Relaxed structures from a DFT study of interstitial H near the interface of nitrided SiO2 on the polar faces of 4H-SiC

They can include metastable forms and reference structures, such as a clean host or a free molecule. Learned potentials proposed many of the starting structures, and made any amorphous part.

A periodic cell (C166H7N26O124Si244, charge -1), relaxed in HSE06:
567
Lattice="10.6704 11.089 0 -11.524 11.089 0 -0.4669 -0.38 26.8402" pbc="T T T"
C -3.532 11.788 0.563
C 7.564 11.788 0.562
C 3.289 7.293 0.708
C 0.206 7.943 0.699
C 1.606 13.149 0.733
C -9.49 13.15 0.727
C 2.864 18.379 0.703
C -0.221 19.032 0.693
C -0.965 2.937 0.821
C -4.756 6.513 0.76
C -1.392 14.027 0.823
C -5.187 17.607 0.767
C 1.216 5.058 0.886
N -2.721 8.785 0.913
N 8.37 8.784 0.904
N -5.687 9.564 0.888
N 5.405 9.566 0.895
N -0.551 10.968 0.923
N 10.545 10.968 0.915
N -6.513 12.467 0.943
C 0.789 16.148 0.888
N -1.846 5.821 1.031
N -8.644 10.248 0.956
N 2.451 10.249 0.966
N 4.582 12.465 0.952
N -4.426 14.697 0.996
N 6.672 14.694 0.995
N -7.327 15.378 0.989
N 3.769 15.372 0.999
N -2.275 16.912 1.032
Si -6.065 7.85 1.3
Si 5.027 7.854 1.31
Si -1.051 9.286 1.321
Si -3.994 10.005 1.283
Si 7.104 10.005 1.279
Si -1.793 12.221 1.334
Si 9.308 12.22 1.333
Si 1.567 19.638 1.35
Si -1.48 20.374 1.312
Si 0.769 3.329 1.448
Si 2.948 5.517 1.445
Si -3.049 7.074 1.425
Si 1.992 8.549 1.353
Si -6.956 10.757 1.387
Si 4.14 10.758 1.391
Si -9.944 11.411 1.38
Si 1.151 11.413 1.384
Si -4.841 12.99 1.376
Si 6.258 12.99 1.375
Si -7.759 13.681 1.381
Si 3.336 13.679 1.39
Si 0.34 14.422 1.449
Si 2.52 16.608 1.45
Si -3.477 18.165 1.424
Si -2.319 4.134 1.457
Si -0.159 6.247 1.49
Si -2.747 15.226 1.459
Si -5.68 15.867 1.457
Si 5.418 15.865 1.458
Si -0.586 17.34 1.492
C -6.096 7.766 3.2
C 4.992 7.774 3.218
C 1.992 8.497 3.246
C -0.971 9.238 3.228
C -3.969 10.029 3.204
C 7.128 10.029 3.202
C -1.84 12.222 3.232
C 9.26 12.22 3.231
C 1.566 19.585 3.236
C -1.404 20.325 3.211
C 0.749 3.331 3.31
C -2.263 4.085 3.319
C 2.884 5.566 3.31
C -0.118 6.286 3.337
C -3.116 7.054 3.295
C -6.954 10.732 3.262
C 4.141 10.733 3.271
C -9.944 11.467 3.259
C 1.152 11.468 3.268
C -4.813 12.943 3.261
C 6.286 12.943 3.261
C -7.808 13.686 3.263
C 3.287 13.681 3.28
C 0.321 14.423 3.311
C -2.691 15.176 3.32
C -5.667 15.919 3.318
C 5.432 15.915 3.319
C 2.456 16.656 3.313
C -0.545 17.378 3.337
C -3.547 18.146 3.295
Si 0.306 1.598 3.912
Si 2.456 3.828 3.926
Si -0.546 4.557 3.939
Si -3.538 5.327 3.938
Si 4.584 6.063 3.921
Si 1.592 6.786 3.923
Si -1.407 7.537 3.921
Si -4.399 8.296 3.874
Si 6.699 8.298 3.876
Si -7.38 8.998 3.869
Si 3.709 9.006 3.88
Si 0.721 9.739 3.889
Si -2.262 10.486 3.863
Si 8.84 10.484 3.859
Si -5.254 11.227 3.908
Si 5.85 11.228 3.895
Si -8.234 11.965 3.9
Si 2.86 11.96 3.909
Si -0.128 12.695 3.901
Si -3.119 13.441 3.908
Si 7.985 13.438 3.907
Si -6.097 14.178 3.912
Si 5.002 14.178 3.914
Si 2.028 14.923 3.931
Si -0.975 15.653 3.94
Si -3.967 16.418 3.938
Si 4.159 17.153 3.92
Si 1.167 17.884 3.938
Si -1.835 18.629 3.919
Si 0.288 20.825 3.879
C -7.351 8.97 5.743
C 0.259 20.815 5.748
C 0.312 1.594 5.795
C 2.448 3.841 5.807
C -0.546 4.566 5.814
C -3.538 5.322 5.815
C 4.58 6.064 5.804
C 1.588 6.793 5.809
C -1.406 7.536 5.803
C -4.394 8.278 5.779
C 6.693 8.283 5.781
C 3.709 9.004 5.784
C 0.726 9.737 5.783
C -2.264 10.479 5.765
C 8.828 10.479 5.763
C -5.267 11.221 5.8
C 5.846 11.226 5.793
C -8.225 12.002 5.766
C 2.862 11.963 5.799
C -0.128 12.697 5.789
C -3.114 13.439 5.796
C 7.987 13.437 5.795
C -6.088 14.187 5.798
C 5.007 14.179 5.799
C 2.021 14.927 5.81
C -0.974 15.661 5.815
C -3.967 16.414 5.814
C 4.158 17.144 5.803
C 1.167 17.902 5.818
C -1.842 18.623 5.802
Si 0.739 3.321 6.413
Si -2.261 4.081 6.412
Si 2.876 5.563 6.421
Si -0.127 6.301 6.416
Si -3.116 7.05 6.424
Si -6.097 7.779 6.416
Si 4.994 7.784 6.424
Si 2.007 8.514 6.429
Si -0.982 9.258 6.417
Si -3.982 10.002 6.411
Si 7.128 9.999 6.412
Si -7.028 10.703 6.446
Si 4.14 10.73 6.419
Si -9.894 11.41 6.43
Si 1.153 11.46 6.404
Si -1.837 12.198 6.399
Si 9.276 12.195 6.398
Si -4.826 12.936 6.421
Si 6.283 12.947 6.423
Si -7.794 13.692 6.411
Si 3.3 13.692 6.417
Si 0.31 14.427 6.415
Si -2.69 15.173 6.412
Si -5.67 15.911 6.427
Si 5.426 15.91 6.428
Si 2.444 16.667 6.42
Si -0.542 17.404 6.415
Si -3.545 18.138 6.424
Si -1.411 20.345 6.411
Si -9.067 8.593 6.458
H -8.655 10.216 7.056
C 0.736 3.344 8.296
C -2.27 4.089 8.284
C -5.248 4.82 8.316
C 2.879 5.564 8.299
C -0.133 6.312 8.291
C -3.114 7.044 8.316
C -6.105 7.777 8.314
C 4.992 7.778 8.315
C 2.006 8.512 8.325
C -0.975 9.26 8.31
C -3.963 9.991 8.306
C 7.125 9.994 8.306
C -6.915 10.738 8.348
C 4.139 10.726 8.315
C -9.973 11.484 8.313
C 1.157 11.453 8.283
C -1.834 12.193 8.277
C 9.255 12.193 8.278
C -4.814 12.957 8.312
C 6.277 12.951 8.311
C -7.79 13.692 8.294
C 3.307 13.69 8.294
C 0.31 14.425 8.296
C -2.697 15.178 8.283
C -5.676 15.911 8.315
C 2.455 16.644 8.3
C -0.566 17.394 8.292
C -3.545 18.134 8.317
C -1.405 20.349 8.31
C 1.568 19.554 8.362
Si -1.003 2.836 8.864
Si -3.965 3.592 8.936
Si 1.163 5.097 8.888
Si -1.829 5.804 8.932
Si -4.827 6.548 8.944
Si -2.683 8.772 8.938
Si 5.421 9.494 8.947
Si -8.667 10.232 8.88
Si -11.646 10.989 8.942
Si -0.544 10.984 8.934
Si -3.539 11.717 8.933
Si 7.558 11.719 8.933
Si -6.519 12.456 8.946
Si 4.57 12.454 8.939
Si -9.493 13.171 8.893
Si 1.608 13.168 8.886
Si -1.432 13.927 8.864
Si -4.392 14.681 8.934
Si -7.38 15.413 8.948
Si 3.718 15.414 8.948
Si 0.738 16.188 8.889
Si -2.256 16.892 8.931
Si -5.251 17.635 8.944
Si -3.109 19.862 8.939
Si -7.811 7.271 8.966
Si 3.289 7.278 8.957
Si 0.292 8.022 8.951
Si -5.669 9.496 8.954
Si 2.43 10.235 8.955
Si -0.136 19.102 8.96
C -1.011 2.834 10.714
C 1.619 13.156 10.747
C -1.439 13.924 10.713
C -3.958 3.597 10.83
C 1.166 5.11 10.75
C -1.824 5.8 10.834
C -4.82 6.543 10.841
C -2.681 8.78 10.833
C 5.413 9.484 10.847
C -8.674 10.228 10.849
C -11.638 10.991 10.846
C -0.536 10.993 10.839
C -3.536 11.722 10.831
C 7.56 11.723 10.831
C -6.531 12.46 10.841
C 4.565 12.454 10.834
C -9.475 13.161 10.754
C -4.385 14.687 10.83
C 0.74 16.199 10.751
C -2.253 16.889 10.834
C -5.249 17.634 10.84
C -3.112 19.869 10.834
C -7.812 7.266 10.872
C 3.28 7.271 10.863
C 0.279 8.018 10.86
C -5.68 9.479 10.854
C 2.422 10.229 10.866
C -7.376 15.42 10.858
C 3.721 15.416 10.858
C -0.154 19.106 10.869
Si 0.734 3.334 11.14
Si 0.305 14.426 11.138
Si -1.388 1.143 11.434
Si -2.23 4.063 11.434
Si -3.106 7.048 11.432
Si -6.967 10.723 11.449
Si -1.817 12.234 11.432
Si -4.826 12.963 11.438
Si 6.273 12.962 11.436
Si -2.659 15.154 11.433
Si -3.533 18.138 11.432
Si -5.231 4.822 11.476
Si 2.844 5.541 11.487
Si -0.12 6.276 11.486
Si -6.11 7.75 11.495
Si 4.986 7.752 11.491
Si -9.111 8.504 11.475
Si 1.984 8.495 11.483
Si -0.98 9.282 11.472
Si -3.98 9.999 11.452
Si 7.119 10.001 11.45
Si 4.139 10.726 11.458
Si -9.927 11.477 11.488
Si 1.162 11.485 11.499
Si -7.819 13.691 11.462
Si 3.278 13.69 11.459
Si -5.659 15.911 11.475
Si 2.419 16.631 11.49
Si -0.548 17.367 11.488
Si -1.408 20.371 11.476
C 0.732 3.332 12.864
C 0.307 14.418 12.862
C -1.372 1.174 13.334
C -3.098 7.06 13.298
C -3.987 10.011 13.339
C 7.107 10.011 13.337
C -6.962 10.713 13.348
C 4.135 10.713 13.349
C -1.797 12.262 13.331
C -4.84 12.976 13.308
C 6.255 12.975 13.306
C -3.525 18.149 13.297
C -2.194 4.051 13.353
C -5.192 4.832 13.393
C 2.823 5.503 13.426
C -0.129 6.253 13.441
C -6.128 7.721 13.419
C 4.967 7.722 13.413
C -9.132 8.485 13.369
C 1.966 8.485 13.37
C -0.986 9.315 13.383
C -7.837 13.705 13.372
C 3.26 13.702 13.368
C -2.621 15.139 13.352
C -5.618 15.922 13.392
C 2.396 16.59 13.429
C -0.557 17.34 13.443
C -1.415 20.404 13.387
C -9.933 11.508 13.488
C 1.163 11.507 13.488
Si 0.359 1.841 13.884
Si -2.692 2.36 13.919
Si 2.209 3.737 13.879
Si -0.374 4.382 13.891
Si -3.432 5.333 13.917
Si -7.416 8.985 13.923
Si 3.682 8.983 13.923
Si -2.296 10.557 13.939
Si 8.801 10.557 13.94
Si -5.272 11.252 13.938
Si 5.826 11.252 13.938
Si -0.07 12.931 13.885
Si -3.118 13.448 13.919
Si 1.782 14.826 13.879
Si -0.801 15.472 13.889
Si -3.858 16.422 13.917
Si -1.42 7.584 13.95
Si -4.398 8.266 13.966
Si 6.699 8.266 13.963
Si -8.191 11.978 13.998
Si 2.906 11.98 13.998
Si -6.103 14.218 13.985
Si 4.993 14.218 13.984
Si -1.846 18.674 13.952
Si -6.546 5.963 14.053
Si 4.551 5.961 14.05
Si 1.565 6.733 14.078
Si -10.38 9.746 14.06
Si 0.716 9.746 14.061
Si 1.138 17.824 14.077
C 0.733 3.301 15.176
C 0.306 14.388 15.175
H -4.377 8.262 15.446
H 6.713 8.262 15.444
O -3.134 5.457 15.531
O -7.614 8.942 15.548
O 3.484 8.942 15.547
O -3.562 16.546 15.531
O -2.714 2.195 15.559
O -2.548 10.743 15.575
O 8.543 10.743 15.575
O -7.884 12.063 15.624
O 3.21 12.062 15.623
O -3.134 13.283 15.559
O 4.549 5.675 15.693
N -1.588 7.78 15.665
N -5.225 11.505 15.683
N 5.869 11.505 15.682
N -6.148 14.196 15.749
N 4.944 14.195 15.748
O 4.123 16.763 15.695
N -2.017 18.868 15.666
N 0.735 9.432 15.808
N 0.307 20.52 15.809
N 1.63 6.801 15.86
N 1.203 17.889 15.86
Si -3.604 11.849 16.181
Si 7.489 11.849 16.181
H 0.717 3.272 16.264
Si -8.971 8.443 16.279
Si 2.127 8.443 16.279
Si -6.468 12.559 16.283
Si 4.626 12.558 16.282
H 0.289 14.358 16.263
Si -2.103 6.324 16.423
Si -2.531 17.412 16.424
O -0.734 5.45 16.698
Si -0.616 8.779 16.69
Si -6.509 15.585 16.728
Si 4.588 15.585 16.729
O -1.162 16.537 16.698
Si -1.044 19.867 16.69
Si 0.611 6.265 17.174
Si 0.184 17.353 17.174
O -4.969 5.176 17.706
O -2.868 6.769 17.746
O 0.029 7.689 17.718
O -5.399 16.268 17.706
O -3.297 17.858 17.746
O -0.4 18.777 17.72
O -8.522 8.447 17.81
O 2.577 8.448 17.809
O -1.312 9.7 17.824
O -3.609 11.961 17.761
O 7.482 11.962 17.761
O -7.595 15.023 17.839
O 3.504 15.023 17.841
O -1.743 20.788 17.823
O -6.621 12.608 17.9
O 4.472 12.606 17.9
Si -4.213 6.347 18.517
Si -4.641 17.436 18.518
O 1.156 5.665 18.605
O 0.728 16.753 18.605
O -5.127 7.673 18.693
O 5.968 7.673 18.696
Si -7.524 13.675 18.748
Si 3.571 13.675 18.749
O 0.285 0.661 18.822
O -0.146 11.753 18.828
O -9.008 13.08 18.958
O 2.087 13.082 18.958
Si -1.081 10.48 19.213
Si -1.507 21.569 19.211
Si -8.633 8.861 19.348
Si 2.463 8.863 19.347
O -5.067 10.337 19.306
O 6.032 10.336 19.31
Si -3.901 11.469 19.259
Si 7.196 11.47 19.26
O -9.023 10.429 19.39
O 2.071 10.43 19.385
Si -9.802 11.837 19.568
Si 1.293 11.838 19.569
Si -5.561 8.838 19.731
Si 5.535 8.839 19.733
O -2.524 10.836 19.77
O 8.576 10.843 19.769
O -3.652 5.807 19.925
O -4.079 16.895 19.925
Si 0.681 6.384 20.021
O -7.15 8.773 19.97
O 3.945 8.777 19.97
Si 0.255 17.471 20.021
O -0.955 6.209 20.119
O 1.428 7.845 20.079
O -4.11 12.81 20.131
O 6.985 12.812 20.13
O -1.381 17.298 20.121
O 1.002 18.931 20.081
O -6.905 13.872 20.22
O 4.191 13.868 20.221
O -0.377 9.833 20.563
O -0.804 20.922 20.56
Si -2.29 5.508 20.746
Si -2.717 16.597 20.746
O -2.174 3.88 20.848
O -2.599 14.968 20.847
O -4.883 8.465 21.14
O 6.209 8.463 21.144
O -10.114 11.976 21.164
O 0.987 11.974 21.166
Si -3.183 2.7 21.329
Si -3.609 13.789 21.329
O 1.187 5.679 21.395
O 0.762 16.762 21.393
Si -6.396 13.697 21.739
Si 4.7 13.695 21.74
Si -10.89 10.698 21.827
Si 0.208 10.698 21.829
O -4.978 14.47 21.881
O 6.117 14.47 21.883
O -2.526 6.107 22.217
O -3.477 10.413 22.158
O 7.618 10.411 22.157
O -6.077 12.164 22.172
O 5.022 12.162 22.172
O -2.957 17.194 22.218
O -2.461 1.832 22.492
Si -4.479 9.206 22.499
Si 6.616 9.205 22.502
O -2.886 12.922 22.493
O -0.572 0.066 22.772
O -9.835 9.937 22.794
O 1.262 9.937 22.797
O -0.997 11.158 22.774
O -7.53 14.208 22.752
O 3.565 14.201 22.753
Si 1.291 5.782 22.999
Si -2.555 11.421 23.005
Si 8.541 11.42 23.003
Si 0.866 16.867 22.998
O -5.758 9.817 23.263
O 5.338 9.817 23.268
O -3.748 8.147 23.426
O 7.348 8.146 23.428
O 1.843 4.369 23.517
Si -3.361 6.596 23.489
O 2.334 6.921 23.461
Si -6.229 11.328 23.549
O 1.417 15.454 23.518
Si -3.789 17.683 23.491
O 1.91 18.005 23.458
Si 4.868 11.328 23.55
O -4.694 5.701 23.681
O -5.123 16.789 23.686
O -0.092 6.108 23.756
O -0.519 17.193 23.752
O -7.789 11.304 23.877
O 3.307 11.307 23.876
Si 3.188 3.663 24.031
Si 2.762 14.75 24.032
Si -9.059 10.366 24.158
Si 2.038 10.369 24.16
O -2.907 11.103 24.568
O 8.188 11.102 24.566
O -6.513 7.314 24.677
O 4.582 7.319 24.676
O 4.195 4.687 24.772
Si -5.803 5.864 24.834
Si 5.291 5.868 24.837
O -2.452 6.534 24.803
Si -8.108 7.524 24.796
Si 2.989 7.528 24.798
O -5.376 11.957 24.793
O 5.719 11.958 24.794
O 3.773 15.771 24.77
O -2.878 17.621 24.802
O -8.537 9.056 24.918
O 2.56 9.06 24.923
Si -0.97 6.046 25.115
O -10.007 11.234 25.125
O 1.091 11.235 25.131
O -8.879 13.634 25.064
O 2.219 13.634 25.069
Si -1.395 17.133 25.112
O -0.047 2.169 25.229
O -0.473 13.258 25.234
O -2.815 2.358 25.367
O -3.241 13.447 25.368
O -1.122 4.468 25.487
Si -3.916 11.95 25.53
Si 7.181 11.951 25.53
O -1.548 15.556 25.487
Si 1.43 1.661 25.694
Si 1.005 12.751 25.698
Si -1.358 2.909 25.848
Si -1.785 13.999 25.85
O 2.547 6.724 26.142
O -0.298 7.139 26.144
O 2.12 17.806 26.137
O -0.722 18.225 26.139
O -4.989 5.87 26.22
O -5.424 16.97 26.225
H 0.788 4.682 26.638
H 0.362 15.774 26.639
